Relaxed structures: R-3m Y2C(0001) on P213 PdGa(111)

4 cells of Y2C(0001) on 1 of PdGa(111), with [2-1-10] along [10-1]; the film is strained by −4.2% and −4.2% in the plane and +2.4% along its normal. The learned potential PET-MAD placed the film on the substrate, for up to three pairs of terminations. DFT then relaxed up to 6 Å on each side of the interface, with the rest of the substrate held and the rest of the film rigid, and the same atoms of each slab alone.

The interface (8 C, 20 Ga, 20 Pd and 16 Y atoms), relaxed in r2SCAN+rVV10:
64
Lattice="6.9147 0 0 -3.4573 5.9883 0 0 0 38.4" pbc="T T F"
Ga 4.647 0.549 7.336
Ga 1.616 1.705 7.331
Ga 4.129 3.752 7.338
Pd -0.727 2.421 8.031
Pd 1.737 4.152 8.03
Pd -0.993 5.421 8.029
Ga 0.006 0.005 8.828
Pd 3.462 1.998 9.272
Ga 1.074 2.639 10.011
Ga -1.705 3.743 10.016
Ga 0.635 5.597 10.015
Pd 1.708 0.178 10.848
Pd 5.911 1.391 10.848
Pd 2.757 4.426 10.847
Ga 3.458 1.998 11.761
Pd 0.003 3.991 12.027
Ga 0.643 1.625 12.804
Ga -2.372 4.619 12.804
Ga 1.729 5.732 12.804
Pd 2.713 0.43 13.649
Pd 5.186 2.135 13.649
Pd 2.473 3.424 13.649
Ga 0 3.992 14.577
Pd 0 0 14.865
Ga 4.562 0.568 15.574
Ga 1.666 1.754 15.576
Ga 4.14 3.667 15.575
Pd -0.723 2.433 16.523
Pd 1.711 4.147 16.526
Pd -0.993 5.399 16.521
Ga 6.912 0.001 17.419
Pd 3.457 1.996 17.399
Ga 1.179 2.442 18.433
Ga -1.933 3.743 18.439
Ga 0.746 5.791 18.439
Pd 1.69 0.146 19.419
Pd 5.937 1.393 19.423
Pd 2.736 4.45 19.418
Ga 3.452 1.997 19.92
Pd 0.002 3.991 19.946
Y 6.909 0.004 21.953
Y -1.75 3.04 22.049
Y 0.038 5.982 22.05
Y 1.694 2.965 22.051
C -0.028 1.993 23.45
C 1.743 4.98 23.449
C 3.45 1.999 23.503
C -1.73 5.016 23.451
Y 1.712 0.997 24.782
Y 5.189 0.996 24.781
Y -0.005 3.997 24.787
Y 3.452 4.007 24.783
Y 0.015 1.96 28.268
Y 3.473 1.96 28.268
Y -1.713 4.954 28.268
Y 1.744 4.954 28.268
C 1.741 0.958 29.664
C 5.198 0.958 29.664
C 0.012 3.952 29.664
C 3.469 3.952 29.664
Y 1.743 2.956 31.028
Y 5.201 2.956 31.028
Y 0.014 5.95 31.028
Y 3.472 5.95 31.028

The slab of P213 PdGa(111) alone (20 Ga and 20 Pd atoms), relaxed in r2SCAN+rVV10:
40
Lattice="6.9147 0 0 -3.4573 5.9883 0 0 0 25.92" pbc="T T F"
Ga 4.647 0.549 6.543
Ga 1.616 1.705 6.538
Ga 4.129 3.752 6.545
Pd -0.727 2.421 7.238
Pd 1.737 4.152 7.237
Pd -0.993 5.421 7.236
Ga 0.006 0.005 8.035
Pd 3.462 1.998 8.479
Ga 1.074 2.639 9.218
Ga -1.705 3.743 9.223
Ga 0.635 5.597 9.222
Pd 1.708 0.178 10.055
Pd 5.911 1.391 10.055
Pd 2.757 4.426 10.054
Ga 3.458 1.998 10.968
Pd 0.003 3.991 11.235
Ga 0.643 1.625 12.011
Ga -2.372 4.619 12.011
Ga 1.729 5.732 12.011
Pd 2.713 0.43 12.856
Pd 5.186 2.135 12.856
Pd 2.473 3.424 12.856
Ga 0 3.992 13.785
Pd 0 0 14.072
Ga 4.549 0.606 14.805
Ga 1.711 1.747 14.804
Ga 4.115 3.634 14.808
Pd -0.732 2.439 15.698
Pd 1.71 4.132 15.699
Pd -0.978 5.405 15.696
Ga 3.452 5.984 16.612
Pd 3.459 1.994 16.742
Ga 1.079 2.57 17.671
Ga -1.772 3.769 17.674
Ga 0.696 5.636 17.673
Pd 1.757 0.235 18.444
Pd 5.839 1.401 18.451
Pd 2.784 4.35 18.453
Ga 3.459 1.998 19.328
Pd 0.001 3.991 19.373

The strained slab of R-3m Y2C(0001) alone (8 C and 16 Y atoms), relaxed in r2SCAN+rVV10:
24
Lattice="6.9147 0 0 -3.4573 5.9883 0 0 0 22.4" pbc="T T F"
Y 1.716 2.991 6.8
Y 5.174 2.991 6.8
Y -0.012 5.985 6.8
Y 3.445 5.985 6.8
C -0.016 1.995 8.112
C 3.441 1.995 8.112
C -1.745 4.989 8.112
C 1.712 4.989 8.112
Y 1.712 0.997 9.54
Y 5.169 0.997 9.54
Y -0.017 3.991 9.54
Y 3.44 3.991 9.54
Y -0.08 1.964 12.953
Y 3.377 1.964 12.953
Y -1.809 4.958 12.953
Y 1.648 4.958 12.953
C 1.645 0.962 14.348
C 5.102 0.962 14.348
C -0.084 3.956 14.348
C 3.374 3.956 14.348
Y 1.648 2.96 15.713
Y 5.105 2.96 15.713
Y -0.081 5.954 15.713
Y 3.376 5.954 15.713

The interface (8 C, 20 Ga, 20 Pd and 16 Y atoms), relaxed in r2SCAN+rVV10:
64
Lattice="6.9147 0 0 -3.4573 5.9883 0 0 0 38.4" pbc="T T F"
Pd 3.46 1.997 7.06
Ga 1.12 2.552 7.679
Ga -1.806 3.752 7.671
Ga 0.696 5.682 7.677
Pd 1.733 0.143 8.498
Pd 5.932 1.431 8.496
Pd 2.716 4.426 8.498
Ga 3.461 1.998 9.477
Pd 0.003 3.992 9.685
Ga 0.639 1.605 10.443
Ga -2.385 4.631 10.44
Ga 1.745 5.74 10.445
Pd 2.739 0.414 11.332
Pd 5.19 2.169 11.332
Pd 2.445 3.412 11.33
Ga 0 3.992 12.219
Pd 0 0 12.507
Ga 4.543 0.627 13.269
Ga 1.729 1.74 13.269
Ga 4.1 3.621 13.269
Pd -0.744 2.426 14.114
Pd 1.729 4.131 14.114
Pd -0.984 5.42 14.114
Ga 0 0 15.042
Pd 3.457 1.997 15.299
Ga 1.109 2.57 16.058
Ga -1.788 3.744 16.057
Ga 0.677 5.662 16.057
Pd 1.704 0.151 16.974
Pd 5.928 1.398 16.968
Pd 2.737 4.434 16.973
Ga 3.455 1.994 17.841
Pd -0.003 3.989 17.859
Ga 0.633 1.617 19.019
Ga -2.373 4.623 19.017
Ga 1.733 5.724 19.018
Pd 2.728 0.449 19.79
Pd 5.155 2.133 19.791
Pd 2.482 3.394 19.792
Ga -0.003 3.986 20.298
Y 0.052 1.98 22.321
Y 3.452 1.99 22.279
Y -1.771 4.94 22.32
Y 1.703 5.039 22.321
C 1.738 3.007 23.74
C 5.191 2.966 23.739
C -0.03 5.984 23.741
C 3.451 5.982 23.727
Y 1.73 0.994 25.064
Y 5.174 0.997 25.064
Y -0.004 3.985 25.05
Y 3.452 3.978 25.062
Y 1.695 2.99 28.552
Y 5.152 2.99 28.552
Y -0.034 5.984 28.552
Y 3.423 5.984 28.552
C 1.69 0.995 29.948
C 5.147 0.995 29.948
C -0.039 3.989 29.948
C 3.419 3.989 29.948
Y -0.036 1.991 31.312
Y 3.422 1.991 31.312
Y -1.765 4.985 31.312
Y 1.693 4.985 31.312

The slab of P213 PdGa(111) alone (20 Ga and 20 Pd atoms), relaxed in r2SCAN+rVV10:
40
Lattice="6.9147 0 0 -3.4573 5.9883 0 0 0 26.88" pbc="T T F"
Pd 3.46 1.997 6.72
Ga 1.12 2.552 7.339
Ga -1.806 3.752 7.331
Ga 0.696 5.682 7.337
Pd 1.733 0.143 8.158
Pd 5.932 1.431 8.156
Pd 2.716 4.426 8.157
Ga 3.461 1.998 9.137
Pd 0.003 3.992 9.345
Ga 0.639 1.605 10.103
Ga -2.385 4.631 10.1
Ga 1.745 5.74 10.105
Pd 2.739 0.414 10.992
Pd 5.19 2.169 10.992
Pd 2.445 3.412 10.99
Ga 0 3.992 11.879
Pd 0 0 12.167
Ga 4.543 0.627 12.929
Ga 1.729 1.74 12.929
Ga 4.1 3.621 12.929
Pd -0.744 2.426 13.774
Pd 1.729 4.131 13.774
Pd -0.984 5.42 13.774
Ga 0 0 14.702
Pd 3.457 1.991 14.976
Ga 1.091 2.602 15.725
Ga -1.75 3.74 15.727
Ga 0.653 5.625 15.73
Pd 1.7 0.135 16.614
Pd 5.945 1.407 16.614
Pd 2.721 4.44 16.616
Ga 3.459 1.99 17.481
Pd -0.002 3.987 17.625
Ga 0.634 1.561 18.687
Ga -2.419 4.661 18.683
Ga 1.786 5.754 18.688
Pd 2.806 0.386 19.305
Pd 5.181 2.24 19.303
Pd 2.393 3.362 19.306
Ga 0.004 3.991 20.161

The interface (8 C, 20 Ga, 20 Pd and 16 Y atoms), relaxed in r2SCAN+rVV10:
64
Lattice="6.9147 0 0 -3.4573 5.9883 0 0 0 38.4" pbc="T T F"
Ga 0.003 0.005 6.91
Pd 3.46 1.996 7.544
Ga 1.125 2.624 8.122
Ga -1.747 3.712 8.115
Ga 0.629 5.651 8.125
Pd 1.714 0.127 8.937
Pd 5.955 1.43 8.937
Pd 2.709 4.447 8.937
Ga 3.459 1.998 9.954
Pd 0.004 3.993 10.169
Ga 0.645 1.604 10.912
Ga -2.389 4.626 10.907
Ga 1.744 5.748 10.912
Pd 2.737 0.408 11.797
Pd 5.195 2.171 11.796
Pd 2.439 3.418 11.794
Ga 0 3.992 12.689
Pd 0 0 12.977
Ga 4.543 0.627 13.739
Ga 1.729 1.74 13.739
Ga 4.1 3.621 13.739
Pd -0.744 2.426 14.584
Pd 1.729 4.131 14.584
Pd -0.984 5.42 14.584
Ga 3.458 5.986 15.487
Pd 3.456 1.996 15.726
Ga 1.08 2.645 16.581
Ga -1.712 3.73 16.579
Ga 0.628 5.603 16.579
Pd 1.709 0.13 17.391
Pd 5.946 1.415 17.392
Pd 2.713 4.443 17.398
Ga 3.461 1.991 18.198
Pd -0.001 3.995 18.715
Ga 0.645 1.635 19.401
Ga -2.369 4.618 19.405
Ga 1.714 5.733 19.411
Pd 2.733 0.456 20.123
Pd 5.155 2.148 20.121
Pd 2.485 3.384 20.122
Y 0.062 1.974 22.46
Y 3.476 1.978 22.506
Y -1.727 4.929 22.459
Y 1.725 5.007 22.465
C 0.021 3.967 23.796
C 1.746 0.942 23.876
C 5.233 0.992 23.876
C 3.45 3.991 23.876
Y -1.707 2.982 25.215
Y 1.738 2.969 25.216
Y -3.438 5.968 25.225
Y 0.026 5.959 25.216
Y 1.715 0.955 28.663
Y 5.172 0.955 28.663
Y -0.014 3.95 28.663
Y 3.443 3.95 28.663
C 1.712 2.948 30.058
C 5.169 2.948 30.058
C -0.017 5.942 30.058
C 3.44 5.942 30.058
Y -0.015 1.952 31.422
Y 3.443 1.952 31.422
Y -1.743 4.946 31.422
Y 1.714 4.946 31.422

The slab of P213 PdGa(111) alone (20 Ga and 20 Pd atoms), relaxed in r2SCAN+rVV10:
40
Lattice="6.9147 0 0 -3.4573 5.9883 0 0 0 26.88" pbc="T T F"
Ga 0.003 0.005 6.883
Pd 3.46 1.996 7.518
Ga 1.125 2.624 8.095
Ga -1.747 3.712 8.089
Ga 0.629 5.651 8.099
Pd 1.714 0.127 8.911
Pd 5.955 1.43 8.91
Pd 2.709 4.447 8.911
Ga 3.459 1.998 9.927
Pd 0.004 3.993 10.143
Ga 0.645 1.604 10.885
Ga -2.389 4.626 10.881
Ga 1.744 5.748 10.886
Pd 2.737 0.408 11.77
Pd 5.195 2.171 11.77
Pd 2.439 3.418 11.768
Ga 0 3.992 12.663
Pd 0 0 12.95
Ga 4.543 0.627 13.713
Ga 1.729 1.74 13.713
Ga 4.1 3.621 13.713
Pd -0.744 2.426 14.558
Pd 1.729 4.131 14.558
Pd -0.984 5.42 14.558
Ga 0.006 0.002 15.471
Pd 3.453 1.99 15.729
Ga 1.084 2.647 16.558
Ga -1.713 3.724 16.558
Ga 0.623 5.599 16.559
Pd 1.691 0.133 17.37
Pd 5.953 1.395 17.366
Pd 2.733 4.457 17.364
Ga 3.457 1.994 18.194
Pd 0 3.992 18.591
Ga 0.612 1.649 19.488
Ga -2.332 4.632 19.489
Ga 1.727 5.692 19.488
Pd 2.774 0.471 20.016
Pd 5.12 2.161 20.015
Pd 2.48 3.352 20.012
